Relaxed point defects in Na2TaAuO4 (C2/c)

Each is one defect in a periodic cell, named by the atoms that it adds and removes. Nearby atoms may have rearranged, and its site needn't be the most stable one. Unless it was free, the lattice is the bulk crystal's, which may come from another functional.

O in place of one Au atom (Au15Na32O65Ta16, charge -1), loosely relaxed in r2SCAN:
128
Lattice="-0.1867 6.6745 10.8881 -0.1867 -6.6745 10.8881 11.525 -3.3373 5.4228" pbc="T T T"
O 1.578 -0.662 2.149
Au 5.629 -0.869 4.327
O 3.597 -0.679 4.319
Ta 8.889 -2.363 4.891
O 1.523 0.619 4.935
O 1.349 -2.262 5.234
Ta 2.517 -0.98 5.99
O 7.803 -2.676 6.598
O 3.711 -2.25 6.708
Au 5.746 -2.495 6.755
Na -0.109 0.879 6.823
Na -0.108 4.01 6.805
Au 5.65 0.863 6.865
O 3.604 0.601 6.975
Ta 8.86 -4.211 7.644
Na 8.613 -0.774 7.607
O 1.472 -0.624 7.645
O 1.372 2.242 7.915
O 1.347 -4.477 7.959
O 9.887 -2.65 8.68
Na 2.712 -2.599 8.749
Ta 2.515 0.922 8.653
O 3.748 -4.532 9.33
Au 5.748 -4.169 9.323
O 7.771 -3.896 9.32
O 3.725 2.186 9.348
Na 11.434 -4.165 9.536
Na -0.155 -0.747 9.548
O 7.619 -1.096 9.648
Au 5.602 -0.864 9.571
O 3.553 -0.65 9.685
O 1.45 -6.146 10.334
Na 8.538 -5.839 10.333
O 1.47 0.669 10.347
Ta 8.84 -2.35 10.379
Na 8.552 0.831 10.361
O 1.273 -2.167 10.621
O 1.242 4.366 10.618
O 9.989 -1.022 11.094
O 9.851 -3.878 11.386
Ta 2.463 -0.939 11.372
Na 2.604 2.453 11.361
Na 3.95 -4.339 11.562
Au 5.571 3.884 12.021
O 3.585 4.31 12.022
O 7.775 -2.567 12.081
O 3.698 -2.167 12.1
Na 11.247 -6.039 12.175
Na -0.154 -5.803 12.173
Na -0.147 -2.726 12.25
Au 5.754 -2.264 12.234
O 7.665 -5.419 12.289
Na -0.207 0.848 12.27
Au 5.554 0.846 12.332
O 4.996 -6.092 12.397
O 3.506 0.638 12.422
O 7.564 1.139 12.405
O 3.531 -6.296 12.528
Na 6.934 -7.299 12.872
Ta 8.745 -4.233 13.07
Na 8.586 -0.743 13.12
O 1.403 -0.648 13.06
Ta 8.754 2.436 13.102
O 1.236 -4.488 13.412
O 1.258 2.216 13.367
O 9.905 1.115 13.836
O 9.978 -5.411 13.885
Ta 2.366 -5.799 14.142
Na 2.656 -2.576 14.089
Ta 2.418 0.911 14.102
Na 2.706 4.119 14.12
O 9.834 -2.53 14.205
O 3.635 -4.539 14.732
Au 5.644 -4.215 14.799
O 7.677 -3.894 14.763
O 3.605 2.182 14.839
O 7.645 2.736 14.779
Na 11.311 -7.192 14.888
Na 11.346 -0.678 14.941
Au 5.612 2.48 14.899
Na -0.257 -3.949 14.953
Na 11.344 2.473 14.96
Na -0.226 2.692 14.958
O 7.458 -7.781 15.125
O 7.519 -1.073 15.136
Au 5.506 -0.853 15.052
O 3.455 -0.656 15.128
Na 8.486 -5.836 15.731
Ta 8.737 -2.348 15.819
O 1.354 0.623 15.784
Na 8.46 0.851 15.82
O 1.204 -2.245 16.073
O 9.866 -7.742 16.523
O 9.86 -1.04 16.625
Na 2.659 -4.174 16.813
Ta 2.366 -0.943 16.815
O 9.732 -3.923 16.854
Na 2.59 2.495 16.875
O 9.723 2.743 16.85
O 7.619 -2.683 17.514
O 3.565 -2.228 17.503
Au 5.581 -2.477 17.596
Na 11.273 0.634 17.666
O 7.475 -5.517 17.801
Au 5.458 0.84 17.752
O 7.468 1.176 17.847
O 3.41 0.588 17.87
Ta 8.669 -4.241 18.522
Na 8.392 -0.78 18.541
O 1.303 -0.661 18.498
O 9.837 -5.553 19.247
O 9.819 1.15 19.283
Na 2.576 -2.57 19.528
O 9.674 -2.694 19.583
Ta 2.307 0.887 19.574
O 7.586 -3.965 20.212
Au 5.55 -4.221 20.276
Na 11.263 -4.173 20.402
Au 5.403 -0.912 20.492
O 7.415 -1.123 20.584
O 3.364 -0.697 20.595
Ta 8.629 -2.39 21.284
O 9.821 -1.113 21.949
Ta 2.244 -1.036 22.237
O 9.642 -3.967 22.316
O 7.481 -2.745 22.918
Na 11.204 -2.48 23.159
O 9.59 -2.728 25.039

O in place of one Au atom (Au15Na32O65Ta16, charge -3), loosely relaxed in r2SCAN:
128
Lattice="-0.1867 6.6745 10.8881 -0.1867 -6.6745 10.8881 11.525 -3.3373 5.4228" pbc="T T T"
O 1.358 -0.86 2.147
Na -0.065 -0.825 4.081
Au 5.607 -0.902 4.311
O 3.55 -0.656 4.283
Ta 8.892 -2.408 4.966
O 1.49 0.633 4.972
O 1.328 -2.249 5.263
Ta 2.466 -0.902 5.956
O 7.766 -2.704 6.655
O 3.686 -2.181 6.686
Na 11.499 -2.493 6.827
Au 5.706 -2.439 6.75
Na -0.092 4.068 6.84
Au 5.671 0.839 6.919
Na -0.054 0.96 6.852
O 3.627 0.632 7.008
Ta 8.811 -4.233 7.696
Na 8.605 -0.794 7.657
O 1.497 -0.569 7.68
O 1.287 -4.447 7.915
O 1.409 2.289 7.948
O 9.857 -2.681 8.696
Na 2.635 -2.487 8.68
Ta 2.542 0.961 8.675
O 3.646 -4.399 9.306
Au 5.654 -4.059 9.334
O 7.715 -3.887 9.35
O 3.737 2.231 9.391
Au 5.634 -0.847 9.622
Na -0.068 -0.701 9.647
O 7.642 -1.106 9.708
O 3.584 -0.621 9.716
O 1.337 -6.009 10.297
Na 8.395 -5.887 10.275
Ta 8.88 -2.372 10.431
O 1.517 0.684 10.388
Na 8.599 0.812 10.377
O 1.205 4.437 10.564
O 1.35 -2.201 10.694
O 9.979 -0.99 11.127
Na 2.756 -4.112 11.419
O 9.986 -3.793 11.401
Ta 2.522 -0.903 11.415
Na 2.635 2.538 11.395
Au 5.625 -5.458 11.594
O 7.796 -2.697 12.084
O 3.726 -2.163 12.116
O 3.53 4.439 12.075
Na 11.241 -6.119 12.177
Au 5.743 -2.534 12.168
O 8.153 -5.605 12.349
Na -0.154 -2.724 12.287
Na -0.204 0.881 12.283
Au 5.557 0.886 12.347
O 3.133 -6.049 12.394
O 7.573 1.112 12.413
O 3.513 0.673 12.453
Na 7.775 -7.528 13.092
O 5.685 -6.802 13.095
Na 8.543 -0.785 13.113
O 1.428 -0.626 13.089
Ta 8.743 2.418 13.107
Ta 8.956 -4.242 13.15
O 1.168 -4.426 13.416
O 1.237 2.235 13.392
O 9.905 1.125 13.863
O 10.21 -5.391 13.996
Ta 2.441 -5.681 14.137
Na 2.749 -2.533 14.149
Ta 2.406 0.948 14.131
Na 2.582 4.156 14.124
O 9.961 -2.436 14.217
O 3.553 -4.455 14.828
O 7.892 -3.897 14.752
O 3.581 2.239 14.849
O 7.642 2.711 14.798
Na 11.323 -7.232 14.943
Au 5.596 2.512 14.904
Na 11.334 2.515 14.947
Na -0.195 -3.929 15.041
Na -0.241 -0.834 14.985
Na 11.344 -0.63 14.969
O 7.525 -1.094 15.135
Au 5.523 -0.824 15.087
O 3.477 -0.6 15.165
O 7.454 -7.828 15.276
Na 8.379 -5.829 15.744
Ta 8.744 -2.394 15.781
O 1.343 0.644 15.793
Na 8.467 0.82 15.845
O 1.226 -2.214 16.099
O 9.87 -7.786 16.582
O 9.859 -1.055 16.64
Ta 2.38 -0.91 16.847
Na 2.723 -4.133 16.854
O 9.777 -3.93 16.895
Na 2.554 2.563 16.884
O 9.686 2.698 16.894
O 7.634 -2.711 17.518
Au 5.605 -2.44 17.646
O 3.582 -2.166 17.569
Na 11.258 0.74 17.657
O 7.493 -5.539 17.825
Au 5.421 0.873 17.781
O 3.376 0.654 17.866
O 7.431 1.15 17.881
Ta 8.694 -4.254 18.524
Na 8.417 -0.807 18.502
O 1.268 -0.626 18.485
O 9.849 -5.566 19.279
O 9.758 1.116 19.328
O 9.694 -2.714 19.584
Na 2.541 -2.516 19.61
Ta 2.266 0.929 19.577
O 7.61 -4.009 20.227
Au 5.563 -4.192 20.346
Na 11.215 -0.61 20.351
O 7.394 -1.199 20.51
Au 5.34 -0.879 20.476
O 3.27 -0.605 20.576
Ta 8.597 -2.429 21.26
O 9.788 -1.158 21.955
O 9.654 -4.008 22.333
Ta 2.149 -0.931 22.335
O 7.479 -2.796 22.894
Au 5.375 -2.555 22.972
Na 11.192 -2.486 23.133
O 9.538 -2.692 25.041

O in place of one Au atom (Au15Na32O65Ta16, charge -2, atomic moments summing to 0.9 μB), loosely relaxed in r2SCAN:
128
Lattice="-0.1867 6.6745 10.8881 -0.1867 -6.6745 10.8881 11.525 -3.3373 5.4228" pbc="T T T"
Na -0.024 0.829 1.406
O 1.399 -0.85 2.142
Na -0.055 -0.825 4.07
Au 5.634 -0.832 4.34
O 3.584 -0.636 4.285
Ta 8.893 -2.395 4.985
O 1.496 0.625 4.96
O 1.349 -2.246 5.246
Ta 2.481 -0.901 5.949
O 7.769 -2.695 6.67
O 3.704 -2.179 6.676
Au 5.717 -2.437 6.756
Na -0.08 0.93 6.846
Na -0.091 4.061 6.84
Au 5.664 0.844 6.932
O 3.622 0.631 7.009
Ta 8.81 -4.241 7.702
Na 8.612 -0.784 7.671
O 1.49 -0.588 7.665
O 1.313 -4.426 7.933
O 1.392 2.275 7.941
O 9.843 -2.688 8.71
Na 2.673 -2.501 8.685
Ta 2.53 0.953 8.669
O 3.668 -4.421 9.357
Au 5.669 -4.103 9.393
O 7.716 -3.927 9.374
O 3.724 2.225 9.388
Au 5.623 -0.851 9.618
Na -0.099 -0.731 9.612
O 7.626 -1.119 9.709
O 3.578 -0.622 9.712
O 1.367 -6.026 10.306
Na 8.542 -5.88 10.339
Ta 8.864 -2.381 10.437
O 1.498 0.666 10.377
Na 8.577 0.819 10.375
O 1.216 4.443 10.565
O 1.331 -2.204 10.684
O 9.969 -1.009 11.132
Na 2.695 -4.118 11.428
O 9.93 -3.835 11.414
Ta 2.502 -0.909 11.406
Na 2.607 2.534 11.385
Au 5.615 -5.634 11.588
O 3.557 4.423 12.026
O 7.756 -2.679 12.091
O 3.713 -2.181 12.098
Na 11.291 -6.047 12.203
Au 5.72 -2.505 12.167
Na -0.164 -2.723 12.293
Na -0.207 0.875 12.275
Au 5.549 0.904 12.331
O 3.191 -6.049 12.404
O 7.949 -5.536 12.373
O 3.512 0.67 12.438
O 7.562 1.136 12.413
O 5.701 -7.194 12.999
Na 7.954 -7.524 13.12
Na 8.543 -0.77 13.113
O 1.43 -0.625 13.085
Ta 8.742 2.436 13.11
Ta 8.87 -4.23 13.171
O 1.169 -4.433 13.402
O 1.243 2.239 13.38
O 9.901 1.14 13.854
O 10.109 -5.432 13.974
Ta 2.44 -5.676 14.133
Na 2.756 -2.523 14.15
Ta 2.411 0.954 14.121
Na 2.628 4.168 14.106
O 9.922 -2.464 14.209
O 3.558 -4.451 14.819
O 7.846 -3.896 14.789
O 3.593 2.242 14.835
O 7.64 2.737 14.8
Na 11.312 -7.232 14.933
Au 5.603 2.511 14.906
Na -0.197 -3.934 15.043
Na -0.235 -0.827 14.979
Na 11.333 -0.643 14.961
O 7.518 -1.081 15.138
Au 5.519 -0.812 15.082
O 3.476 -0.59 15.162
O 7.468 -7.785 15.3
Na 8.437 -5.814 15.796
Ta 8.726 -2.384 15.795
O 1.345 0.661 15.787
Na 8.467 0.833 15.842
O 1.223 -2.205 16.1
O 9.884 -7.784 16.597
O 9.859 -1.055 16.633
Ta 2.374 -0.898 16.84
Na 2.74 -4.125 16.852
O 9.758 -3.933 16.901
Na 2.563 2.571 16.866
O 9.682 2.708 16.898
O 7.63 -2.693 17.534
O 3.58 -2.149 17.567
Au 5.602 -2.421 17.651
Na 11.28 0.727 17.667
Au 5.422 0.893 17.774
O 7.482 -5.531 17.851
O 3.381 0.672 17.864
O 7.43 1.154 17.874
Ta 8.682 -4.243 18.538
Na 8.428 -0.792 18.509
O 1.271 -0.607 18.485
O 9.84 -5.551 19.292
O 9.771 1.117 19.322
O 9.695 -2.697 19.598
Na 2.529 -2.522 19.598
Ta 2.28 0.932 19.572
O 7.591 -3.978 20.236
Au 5.548 -4.196 20.345
Au 5.351 -0.897 20.392
Na 11.249 -0.611 20.373
O 7.398 -1.162 20.521
O 3.296 -0.616 20.553
Ta 8.607 -2.402 21.257
O 9.77 -1.106 21.975
O 9.646 -3.964 22.337
Ta 2.165 -0.929 22.317
O 7.478 -2.772 22.891
Au 5.39 -2.588 22.895
Na 11.199 -2.454 23.132
O 9.529 -2.667 25.047
Na 11.15 -4.152 25.834

O in place of one Au atom (Au15Na32O65Ta16, charge -4, atomic moments summing to 0.9 μB), loosely relaxed in r2SCAN:
128
Lattice="-0.1867 6.6745 10.8881 -0.1867 -6.6745 10.8881 11.525 -3.3373 5.4228" pbc="T T T"
Na -0.013 0.842 1.401
O 1.358 -0.871 2.149
Na -0.039 -0.825 4.076
Au 5.617 -0.918 4.317
O 3.559 -0.666 4.288
Ta 8.908 -2.42 4.981
O 1.507 0.635 4.971
O 1.337 -2.249 5.273
Ta 2.481 -0.905 5.961
O 7.787 -2.704 6.679
O 3.69 -2.183 6.703
Au 5.718 -2.443 6.79
Na -0.035 0.974 6.848
Na -0.102 4.077 6.814
Au 5.678 0.829 6.922
O 3.635 0.632 7.013
Ta 8.841 -4.229 7.73
Na 8.635 -0.788 7.656
O 1.504 -0.56 7.682
O 1.18 -4.491 7.847
O 1.42 2.295 7.944
O 9.961 -2.616 8.674
Na 2.573 -2.453 8.679
Ta 2.545 0.966 8.683
O 3.408 -4.354 9.332
Au 5.603 -3.955 9.415
O 7.907 -3.888 9.388
O 3.74 2.237 9.396
Au 5.649 -0.888 9.625
O 7.675 -1.115 9.702
Na -0.065 -0.685 9.651
O 3.588 -0.617 9.727
O 1.27 -6.053 10.31
Na 8.371 -5.899 10.277
Ta 8.926 -2.381 10.412
O 1.514 0.706 10.384
Na 8.612 0.805 10.373
O 1.196 4.409 10.559
O 1.342 -2.175 10.699
O 10.018 -0.977 11.13
Na 2.803 -4.113 11.446
O 10.039 -3.797 11.414
Ta 2.533 -0.901 11.424
Na 2.619 2.541 11.395
Au 5.628 -5.456 11.589
O 7.851 -2.691 12.081
Au 5.758 -2.584 12.127
O 3.516 4.434 12.058
Na 11.224 -6.138 12.169
O 3.716 -2.148 12.153
Na -0.139 -2.742 12.277
Na -0.199 0.89 12.28
Au 5.545 0.899 12.335
O 3.14 -6.072 12.396
O 8.169 -5.609 12.358
O 7.56 1.11 12.4
O 3.504 0.69 12.455
O 5.707 -6.882 13.048
Na 7.812 -7.54 13.111
Ta 8.969 -4.23 13.135
Na 8.548 -0.783 13.1
O 1.424 -0.61 13.096
Ta 8.729 2.414 13.103
O 1.199 -4.424 13.405
O 1.235 2.243 13.4
O 9.888 1.116 13.85
O 10.22 -5.379 14
Ta 2.456 -5.689 14.136
Ta 2.401 0.951 14.14
Na 2.595 4.158 14.118
Na 2.755 -2.529 14.17
O 9.972 -2.422 14.225
O 7.902 -3.888 14.745
O 3.573 -4.464 14.824
O 7.632 2.709 14.797
Na 11.308 -7.231 14.924
O 3.575 2.246 14.861
Au 5.59 2.515 14.91
Na 11.304 2.485 14.944
Na -0.196 -3.97 15.011
Na -0.239 -0.845 14.968
Na 11.344 -0.63 14.965
O 7.523 -1.082 15.135
Au 5.522 -0.797 15.097
O 3.478 -0.58 15.176
O 7.46 -7.838 15.299
Na 8.384 -5.829 15.732
Ta 8.744 -2.385 15.774
O 1.33 0.638 15.792
Na 8.45 0.833 15.864
O 1.24 -2.23 16.066
O 9.881 -7.78 16.576
O 9.857 -1.048 16.643
Na 2.725 -4.135 16.85
O 9.779 -3.92 16.887
Ta 2.357 -0.916 16.859
Na 2.548 2.557 16.902
O 9.704 2.705 16.874
O 7.632 -2.706 17.514
Au 5.601 -2.432 17.646
O 3.577 -2.166 17.571
Na 11.263 0.734 17.651
O 7.5 -5.54 17.817
O 3.343 0.648 17.903
Au 5.402 0.919 17.889
O 7.433 1.17 17.913
O 1.203 -0.69 18.444
Ta 8.7 -4.25 18.513
Na 8.421 -0.796 18.501
O 9.859 -5.564 19.257
O 9.799 1.099 19.315
O 9.691 -2.719 19.576
Na 2.536 -2.515 19.608
Ta 2.19 0.946 19.586
O 7.609 -4.021 20.216
Au 5.564 -4.196 20.35
Na 11.215 -0.604 20.355
O 7.377 -1.21 20.491
Au 5.316 -0.843 20.468
O 3.231 -0.595 20.567
Ta 8.576 -2.434 21.247
O 9.768 -1.163 21.939
O 9.635 -4.021 22.322
Ta 2.13 -0.937 22.319
O 7.477 -2.795 22.887
Au 5.369 -2.535 22.961
Na 11.157 -2.524 23.096
O 9.522 -2.697 25.032

Na in place of one O atom (Au16Na33O63Ta16, charge +1), loosely relaxed in r2SCAN:
128
Lattice="-0.1867 6.6745 10.8881 -0.1867 -6.6745 10.8881 11.525 -3.3373 5.4228" pbc="T T T"
O 1.56 -0.656 2.154
Au 5.659 -0.891 4.142
O 3.617 -0.661 4.223
O 1.503 0.61 4.871
Ta 8.86 -2.406 4.96
O 1.382 -2.259 5.18
Ta 2.52 -0.941 5.903
O 7.776 -2.69 6.641
O 3.736 -2.177 6.643
Au 5.74 -2.45 6.735
Na 11.456 -2.507 6.815
Na -0.103 0.851 6.752
Na -0.086 4.032 6.809
O 3.578 0.678 6.906
Au 5.632 0.873 6.865
Na 8.597 -0.796 7.648
O 1.48 -0.613 7.588
Ta 8.832 -4.238 7.699
O 1.314 -4.447 7.909
O 1.316 2.261 7.886
Ta 2.523 0.968 8.56
O 9.84 -2.71 8.707
Na 2.77 -2.533 8.675
O 3.667 -4.503 9.346
O 3.688 2.242 9.312
O 7.718 -3.946 9.388
Au 5.682 -4.215 9.471
Na 11.409 -4.194 9.535
Na -0.146 -0.861 9.492
Au 5.6 -0.79 9.552
O 3.543 -0.541 9.599
Na -0.108 2.691 9.58
O 7.595 -1.104 9.669
O 1.399 -6.065 10.315
O 1.441 0.66 10.322
Na 8.526 -5.873 10.362
Ta 8.754 -2.383 10.422
Na 8.547 0.812 10.379
O 1.291 4.421 10.636
O 1.378 -2.199 10.666
O 9.969 -1.088 11.099
Na 2.392 -4.245 11.34
Ta 2.437 -0.783 11.288
O 9.858 -4.037 11.412
Na 2.744 2.552 11.373
Au 4.465 -2.538 11.564
O 7.835 -2.653 12.103
O 3.651 4.482 12.082
Na 11.36 -6.013 12.184
Na -0.206 -2.657 12.227
Au 5.494 -5.709 12.296
Au 5.575 0.849 12.331
O 3.461 -6.027 12.387
O 7.509 -5.461 12.388
O 3.535 0.621 12.4
O 7.576 1.106 12.434
O 1.476 -0.669 13.017
Na 8.391 -7.446 13.079
Ta 8.781 -4.247 13.068
Na 8.747 -0.754 13.103
Ta 8.75 2.42 13.123
O 1.25 2.214 13.337
O 1.238 -4.448 13.356
Na 6.259 -2.283 13.49
O 9.896 -5.582 13.846
O 9.925 1.122 13.852
Ta 2.386 -5.772 14.084
Na 2.713 -2.552 14.099
Ta 2.412 0.94 14.103
Na 2.618 4.135 14.095
O 9.773 -2.709 14.177
Na 11.204 -7.415 14.819
O 3.591 -4.535 14.842
O 7.63 -3.942 14.78
O 3.597 2.223 14.792
O 7.651 2.709 14.804
Au 5.609 2.509 14.883
Au 5.62 -4.419 15.036
Na 11.337 2.489 14.979
O 7.483 -7.804 15.134
O 7.511 -1.106 15.133
O 3.461 -0.579 15.162
Au 5.525 -0.549 15.325
O 1.321 0.645 15.747
Na 8.46 -5.858 15.8
Ta 8.718 -2.411 15.846
Na 8.474 0.824 15.853
O 1.21 -2.224 16.043
O 9.849 -7.777 16.566
O 9.863 -1.101 16.582
Na 2.545 -4.113 16.792
Ta 2.35 -0.927 16.813
Na 2.616 2.547 16.843
O 9.719 -3.961 16.878
O 9.686 2.697 16.887
O 7.598 -2.706 17.51
O 3.545 -2.206 17.505
Au 5.553 -2.496 17.596
Na 11.289 -2.493 17.716
Na 11.308 0.685 17.692
O 7.454 -5.537 17.843
O 3.385 0.635 17.852
Au 5.42 0.915 17.851
O 7.419 1.167 17.895
Na 8.364 -0.788 18.546
O 1.274 -0.649 18.477
Ta 8.643 -4.261 18.559
O 9.817 -5.559 19.275
O 9.784 1.1 19.294
Na 2.548 -2.512 19.54
Ta 2.277 0.914 19.526
O 9.66 -2.693 19.6
O 7.555 -3.973 20.241
Au 5.513 -4.183 20.323
Na 11.237 -7.337 20.357
Na 11.242 -4.186 20.419
Na 11.256 -0.682 20.385
Au 5.377 -0.872 20.497
O 7.383 -1.145 20.587
O 3.337 -0.638 20.566
Ta 8.595 -2.408 21.282
O 9.747 -1.098 22.012
O 9.614 -3.971 22.321
Ta 2.257 -0.937 22.253
O 7.505 -2.718 22.969
Au 5.467 -2.48 23.059
Na 11.208 -2.49 23.1
O 9.565 -2.687 25.051

Na in place of one O atom (Au16Na33O63Ta16, charge +3), relaxed in r2SCAN:
128
Lattice="-0.1867 6.6745 10.8881 -0.1867 -6.6745 10.8881 11.525 -3.3373 5.4228" pbc="T T T"
O 1.546 -0.626 2.157
Au 5.663 -0.881 4.163
O 3.629 -0.628 4.241
O 1.528 0.633 4.886
Ta 8.866 -2.415 4.954
O 1.383 -2.246 5.182
Ta 2.527 -0.946 5.895
O 7.758 -2.707 6.641
Au 5.74 -2.455 6.721
O 3.744 -2.164 6.652
Na 11.444 -2.497 6.814
Na -0.11 0.806 6.791
Au 5.647 0.886 6.838
Na -0.092 4.035 6.813
O 3.601 0.704 6.91
O 1.525 -0.625 7.629
Ta 8.811 -4.25 7.693
Na 8.547 -0.824 7.687
O 1.318 -4.447 7.907
O 1.333 2.233 7.907
Ta 2.55 0.958 8.52
O 9.803 -2.709 8.727
Na 2.741 -2.508 8.706
O 3.67 -4.46 9.323
O 3.682 2.218 9.348
Au 5.653 -4.193 9.369
O 7.678 -3.955 9.377
Na 11.413 -4.188 9.52
Na -0.118 2.686 9.607
Au 5.543 -0.884 9.739
O 7.527 -1.144 9.775
O 3.531 -0.563 9.756
O 1.429 -6.033 10.327
O 1.311 0.7 10.341
Na 8.516 -5.888 10.363
Na 8.557 0.797 10.377
Ta 8.774 -2.418 10.453
O 1.289 4.425 10.648
O 1.535 -2.238 10.79
O 9.974 -1.117 11.117
Ta 2.28 -0.599 11.298
Na 2.622 -4.207 11.361
O 9.794 -4.021 11.411
Na 2.648 2.615 11.404
Au 5.403 -3.384 11.938
Au 5.418 1.602 12.022
O 3.657 4.508 12.082
Na 11.359 -6.056 12.193
O 7.781 -2.645 12.151
O 3.488 -6.089 12.422
Au 5.551 -6.036 12.381
O 7.543 -5.591 12.419
O 3.551 0.452 12.44
O 7.623 1.029 12.444
Na 6.37 -0.883 12.616
Na 8.539 -7.496 13.11
Ta 8.725 -4.276 13.096
O 1.377 -0.638 13.059
Ta 8.736 2.374 13.118
Na 8.915 -0.803 13.171
O 1.223 -4.446 13.336
O 1.29 2.201 13.347
O 9.897 -5.571 13.849
O 9.95 1.129 13.871
Ta 2.366 -5.761 14.075
Na 2.494 -2.527 14.097
Ta 2.41 0.905 14.139
Na 2.669 4.124 14.101
O 9.771 -2.742 14.191
O 3.571 -4.429 14.714
Au 5.552 -4.087 14.733
O 7.591 -3.956 14.761
O 3.631 2.168 14.8
O 7.645 2.685 14.792
Na 11.242 -7.494 14.868
Au 5.627 2.428 14.851
Na 11.313 -4.239 14.95
Na 11.34 2.501 14.979
O 7.471 -7.829 15.124
O 7.471 -1.146 15.083
Au 5.473 -0.868 15.216
O 3.45 -0.674 15.153
Na 8.403 -5.881 15.8
Ta 8.679 -2.426 15.833
O 1.35 0.626 15.772
Na 8.411 0.792 15.838
O 1.202 -2.235 16.075
O 9.827 -7.781 16.58
O 9.806 -1.099 16.563
Na 2.58 -4.104 16.752
Ta 2.362 -0.953 16.838
Na 2.623 2.545 16.847
O 9.702 -3.974 16.872
O 9.678 2.692 16.9
O 7.577 -2.736 17.506
Na 11.295 -6.056 17.639
Au 5.544 -2.541 17.635
O 3.545 -2.229 17.555
Na 11.242 0.757 17.653
O 7.447 -5.562 17.845
Na 11.178 -2.43 17.816
O 3.396 0.628 17.847
Au 5.422 0.904 17.811
O 7.408 1.15 17.875
Na 8.331 -0.807 18.537
O 1.287 -0.641 18.497
Ta 8.645 -4.285 18.558
O 9.805 -5.584 19.284
O 9.767 1.103 19.303
Ta 2.282 0.919 19.519
O 9.641 -2.718 19.596
Na 2.53 -2.521 19.569
O 7.534 -3.986 20.231
Au 5.506 -4.185 20.281
Na 11.215 -7.346 20.356
Na 11.227 -4.198 20.442
Na 11.254 -0.637 20.37
Au 5.375 -0.884 20.471
O 7.372 -1.163 20.578
O 3.342 -0.624 20.567
Ta 8.594 -2.415 21.285
O 9.756 -1.11 21.996
Ta 2.246 -0.917 22.248
O 9.594 -3.975 22.315
O 7.504 -2.704 22.981
Na 11.199 -2.509 23.112
Au 5.489 -2.343 23.08
O 9.574 -2.684 25.073

Na in place of one O atom (Au16Na33O63Ta16, charge -1), loosely relaxed in r2SCAN:
128
Lattice="-0.1867 6.6745 10.8881 -0.1867 -6.6745 10.8881 11.525 -3.3373 5.4228" pbc="T T T"
O 1.586 -0.645 2.154
Au 5.689 -0.882 4.093
Na -0.048 -0.768 4.163
O 3.647 -0.629 4.193
O 1.56 0.664 4.862
Ta 8.904 -2.401 4.964
O 1.443 -2.238 5.189
Ta 2.545 -0.883 5.893
O 7.871 -2.599 6.679
O 3.808 -2.035 6.665
Au 5.855 -2.101 6.796
Na -0.103 4.057 6.834
O 3.59 0.74 6.908
O 1.486 -0.594 7.565
Ta 8.94 -4.25 7.717
Na 8.729 -0.8 7.709
O 1.324 -4.456 7.906
O 1.31 2.245 7.918
Na 2.847 -2.61 8.648
Ta 2.528 0.962 8.572
O 9.929 -2.604 8.805
O 3.69 -4.607 9.332
O 7.756 -3.941 9.367
O 3.679 2.23 9.355
Au 5.706 -4.277 9.493
Na -0.158 -0.918 9.476
Au 5.614 -0.822 9.59
O 3.56 -0.586 9.567
O 7.606 -1.095 9.698
O 1.388 -6.125 10.313
Na 8.57 -5.89 10.309
O 1.447 0.59 10.3
Ta 8.771 -2.388 10.449
Na 8.575 0.807 10.405
O 1.429 -2.275 10.609
O 1.257 4.375 10.651
O 9.935 -1.072 11.186
Na 2.469 -4.275 11.268
Ta 2.472 -0.854 11.26
O 9.867 -4.016 11.422
Na 2.674 2.523 11.411
Au 4.592 -2.547 11.728
Na 11.358 -5.982 12.144
O 7.761 -2.714 12.1
O 3.632 4.466 12.067
Na -0.211 -5.827 12.25
Au 5.512 -5.756 12.232
Na -0.209 -2.643 12.186
O 3.478 -6.046 12.346
O 7.525 -5.539 12.319
Na 11.364 -2.477 12.272
Au 5.531 0.94 12.265
O 3.515 0.581 12.362
O 7.53 1.166 12.41
O 1.427 -0.729 12.92
Ta 8.718 -4.261 13.04
Na 8.461 -7.461 13.069
Na 8.54 -0.78 13.075
Ta 8.742 2.433 13.14
O 1.241 -4.454 13.33
O 1.193 2.139 13.29
O 9.884 -5.603 13.789
O 9.879 1.095 13.854
Ta 2.424 -5.762 14.035
Na 2.468 -2.598 14.057
Na 5.395 -1.372 14.113
Ta 2.362 0.86 14.113
Na 2.631 4.122 14.088
O 9.786 -2.759 14.159
O 3.531 2.173 14.715
Na 11.239 -7.422 14.79
O 3.615 -4.478 14.75
O 7.656 -4.052 14.784
O 7.696 2.731 14.809
Au 5.629 -4.296 14.858
Au 5.605 2.385 14.897
Na 11.346 2.464 14.933
Na -0.252 2.659 14.948
O 7.512 -1.238 15.021
O 3.301 -0.73 15.036
Na 11.337 -0.683 14.966
O 7.505 -7.816 15.111
O 1.241 0.643 15.721
Na 8.498 -5.9 15.795
Ta 8.672 -2.451 15.783
Na 8.537 0.791 15.827
O 1.141 -2.279 16.05
Au 5.929 -0.146 16.45
O 9.893 -7.74 16.528
O 9.836 -1.173 16.572
Na 2.505 -4.132 16.738
Ta 2.371 -0.974 16.756
Na 2.652 2.569 16.814
O 9.752 -4.076 16.891
O 9.754 2.763 16.87
O 7.587 -2.829 17.47
Au 5.526 -2.635 17.54
O 3.521 -2.289 17.484
Na -0.287 0.822 17.638
Au 5.464 -5.775 17.746
Na 11.279 -2.56 17.665
Na 11.295 0.601 17.713
Au 5.345 1.998 17.686
O 3.163 0.559 17.773
O 7.479 -5.613 17.852
O 7.802 1.063 17.931
Ta 8.672 -4.316 18.539
Na 8.314 -0.927 18.521
O 1.185 -0.772 18.493
O 9.832 -5.607 19.302
Ta 2.266 0.836 19.441
O 9.977 1.21 19.413
Na 2.484 -2.551 19.511
O 9.637 -2.733 19.58
O 7.553 -4.003 20.235
Au 5.511 -4.195 20.327
Na 11.228 -7.396 20.397
Na 11.202 -4.219 20.462
Au 5.36 -0.912 20.476
O 3.322 -0.702 20.537
O 7.368 -1.172 20.575
Ta 8.583 -2.434 21.276
O 9.75 -1.12 21.975
Ta 2.223 -0.96 22.218
O 9.602 -3.974 22.316
O 7.499 -2.704 22.97
Au 5.452 -2.484 23.076
O 9.597 -2.674 25.021
